Relaxed surfaces of CaAl3 (P63/mmc)

Miller indices refer to the conventional cell with roughly a = 5.6 Å, c = 17.7 Å. A slab's termination, or an adsorbate's site, needn't be the most stable one. Unless it was free, the lattice is the bulk crystal's, which may come from another functional.

A (10-13) slab (108 Al and 36 Ca atoms), relaxed in r2SCAN:
144
Lattice="11.2145 0 0 2.8036 23.0852 0 0 0 26.321" pbc="T T F"
Al 11.213 0.273 7.635
Al 4.209 14.456 7.7
Al 7.011 14.45 7.697
Al 9.822 14.452 7.705
Al 12.611 14.454 7.704
Ca 5.606 5.46 8.102
Ca 11.21 5.527 8.073
Al 1.423 2.389 8.395
Al 4.228 2.416 8.448
Al 6.983 2.41 8.444
Al 9.789 2.388 8.396
Ca 5.607 11.682 8.384
Ca 11.217 11.68 8.392
Al 5.615 16.695 8.447
Al 11.217 16.687 8.467
Al 5.64 19.289 8.625
Al 11.183 19.281 8.632
Ca 5.584 22.679 9.041
Ca 11.237 22.677 9.045
Al 2.761 4.517 9.062
Al 8.446 4.511 9.069
Al 2.805 7.207 9.165
Al 8.41 7.205 9.165
Al 2.807 10.063 9.325
Al 8.41 10.06 9.326
Ca 2.803 20.53 9.417
Al 2.807 12.938 9.51
Al 8.41 12.932 9.509
Ca 8.412 20.49 9.542
Al 8.415 15.74 9.559
Al 2.8 15.755 9.55
Al 5.606 0.727 10.145
Ca 5.607 8.524 10.177
Ca 11.215 8.54 10.191
Al 11.213 0.811 10.268
Al 5.613 3.493 10.524
Al 11.215 3.55 10.469
Al 4.195 17.824 10.537
Al 12.629 17.823 10.549
Al 7.018 17.802 10.556
Al 9.805 17.802 10.567
Ca 5.605 14.6 10.967
Ca 11.218 14.59 10.986
Al 1.435 5.763 11.116
Al 4.181 5.75 11.112
Al 7.034 5.753 11.114
Al 9.78 5.764 11.116
Al 1.386 11.313 11.343
Al 4.228 11.323 11.339
Al 6.987 11.323 11.339
Al 9.829 11.313 11.342
Al 5.603 20.068 11.279
Al 11.218 20.064 11.286
Ca 2.796 2.48 11.694
Ca 8.423 2.479 11.697
Al 4.191 22.317 12.034
Al 7.025 22.313 12.012
Al 9.796 22.31 12.017
Al 12.63 22.315 12.038
Al 2.816 13.538 12.236
Al 8.399 13.538 12.232
Ca 2.806 8.504 12.289
Ca 8.409 8.502 12.29
Al 8.41 16.25 12.331
Al 2.806 16.253 12.322
Al 5.609 1.403 12.88
Al 11.216 1.418 12.915
Ca 2.802 19.548 12.886
Ca 8.413 19.537 12.909
Al 5.607 4.113 13.107
Al 11.215 4.142 13.096
Al 5.607 6.946 13.16
Al 11.214 6.946 13.16
Al 11.214 9.75 13.225
Al 5.607 9.779 13.214
Al 5.606 12.489 13.441
Al 11.213 12.474 13.406
Ca 5.605 17.44 13.412
Ca 11.216 17.429 13.435
Ca 2.805 5.39 14.031
Ca 8.409 5.388 14.032
Al 5.608 20.727 13.99
Al 11.212 20.724 13.999
Al 2.815 0.354 14.089
Al 8.399 0.354 14.085
Al 4.222 14.667 14.304
Al 6.993 14.664 14.308
Al 9.827 14.66 14.286
Al 12.602 14.662 14.283
Ca 2.792 11.413 14.624
Ca 8.419 11.412 14.627
Al 1.385 2.579 14.979
Al 4.228 2.569 14.982
Al 6.987 2.569 14.982
Al 9.829 2.578 14.978
Al 2.8 16.913 15.034
Al 8.415 16.909 15.042
Al 1.434 8.128 15.205
Al 4.18 8.139 15.207
Al 7.034 8.142 15.209
Al 9.78 8.129 15.205
Ca 2.8 22.387 15.335
Ca 8.413 22.377 15.354
Al 5.602 10.399 15.797
Al 4.214 19.175 15.754
Al 7 19.175 15.765
Al 9.823 19.153 15.784
Al 12.604 19.154 15.772
Al 11.214 10.342 15.852
Ca 5.607 5.368 16.144
Ca 11.214 5.352 16.13
Al 11.216 13.081 16.053
Al 5.609 13.165 16.176
Al 2.804 0.96 16.812
Al 8.408 0.954 16.811
Ca 5.606 16.487 16.779
Al 5.603 21.237 16.762
Al 11.218 21.222 16.771
Ca 11.215 16.447 16.904
Al 2.804 3.832 16.994
Al 8.407 3.829 16.996
Al 2.804 6.687 17.156
Al 8.41 6.685 17.156
Al 2.768 9.38 17.252
Al 8.453 9.375 17.259
Ca 2.781 14.3 17.276
Ca 8.434 14.298 17.28
Al 2.835 17.696 17.689
Al 8.378 17.688 17.696
Ca 5.607 2.21 17.937
Ca 11.212 2.212 17.929
Al 1.426 11.504 17.925
Al 4.231 11.482 17.877
Al 6.986 11.476 17.873
Al 9.792 11.503 17.926
Al 2.801 20.29 17.854
Al 8.404 20.282 17.874
Ca 5.608 8.432 18.219
Ca 11.219 8.364 18.248
Al 4.196 22.525 18.616
Al 7.007 22.527 18.624
Al 9.809 22.521 18.621
Al 12.621 22.523 18.617
Al 11.216 13.619 18.686
